Relaxed surfaces of Gd3GaO6 (Cmc21)

Miller indices refer to the conventional cell with roughly a = 9.0 Å, b = 11.3 Å, c = 5.5 Å. A slab's termination, or an adsorbate's site, needn't be the most stable one. Unless it was free, the lattice is the bulk crystal's, which may come from another functional.

A (110) slab (4 Ga, 12 Gd and 24 O atoms), relaxed in r2SCAN:
40
Lattice="5.4772 0 0 0 7.2038 0 0 0 28.8586" pbc="T T F"
O 1.595 2.903 7.931
Gd 2.341 0.826 8.16
O 1.461 6.048 8.166
Ga 2.272 4.47 8.668
O 4.064 4.603 9.007
O 4.003 0.825 9.492
Gd 5.282 2.781 9.589
O 1.227 0.999 9.991
Gd 5.462 6.249 10.115
O 1.332 4.296 10.354
O 4.117 2.914 11.543
Gd 2.751 0.896 11.674
O 3.995 6.193 11.899
O 1.254 6.432 12.149
Gd 2.508 4.556 12.294
O 1.418 2.504 12.91
Ga 5.077 2.681 13.125
O 4.117 1.195 13.723
Gd 5.256 6.391 13.801
O 4.34 4.044 14.162
O 1.601 4.76 14.697
O 1.378 0.406 15.136
Gd 2.517 2.414 15.057
Ga 2.339 6.124 15.734
O 4.157 6.301 15.949
Gd 5.247 4.249 16.564
O 3.993 2.373 16.71
O 1.257 2.611 16.96
Gd 0.013 0.705 17.184
O 1.379 5.89 17.315
O 4.071 4.509 18.505
Gd 2.724 2.556 18.743
O 3.966 0.602 18.867
Gd 2.544 6.024 19.269
O 1.265 0.776 19.367
O 1.326 4.202 19.852
Ga 5.012 4.335 20.191
Gd 5.08 0.775 20.698
O 4.201 2.756 20.693
O 4.334 5.901 20.927

A (110) slab with CO added as an adsorbate (1 C, 4 Ga, 12 Gd and 25 O atoms), relaxed in r2SCAN with the first 30 atoms held:
42
Lattice="5.4772 0 0 0 7.2038 0 0 0 28.8586" pbc="T T F"
O 1.595 2.903 6.681
Gd 2.341 0.826 6.91
O 1.461 6.048 6.916
Ga 2.272 4.47 7.418
O 4.064 4.603 7.757
O 4.003 0.825 8.242
Gd 5.282 2.781 8.339
O 1.227 0.999 8.741
Gd 5.462 6.249 8.865
O 1.332 4.296 9.104
O 4.117 2.914 10.293
Gd 2.751 0.896 10.424
O 3.995 6.193 10.649
O 1.254 6.432 10.899
Gd 2.508 4.556 11.044
O 1.418 2.504 11.66
Ga 5.077 2.681 11.875
O 4.117 1.195 12.473
Gd 5.256 6.391 12.551
O 4.34 4.044 12.912
O 1.601 4.76 13.447
Gd 2.517 2.414 13.807
O 1.378 0.406 13.886
Ga 2.339 6.124 14.484
O 4.157 6.301 14.699
Gd 5.247 4.249 15.314
O 3.993 2.373 15.46
O 1.257 2.611 15.71
Gd 0.013 0.705 15.934
O 1.379 5.89 16.065
O 4.075 4.512 17.256
Gd 2.729 2.552 17.486
O 3.965 0.613 17.62
Gd 2.553 6.039 18.017
O 1.26 0.777 18.086
O 1.331 4.205 18.633
Ga 5.009 4.349 18.942
Gd 5.11 0.795 19.462
O 4.19 2.772 19.457
O 4.344 5.919 19.68
C 1.373 2.454 21.145
O 1.75 3.256 21.838
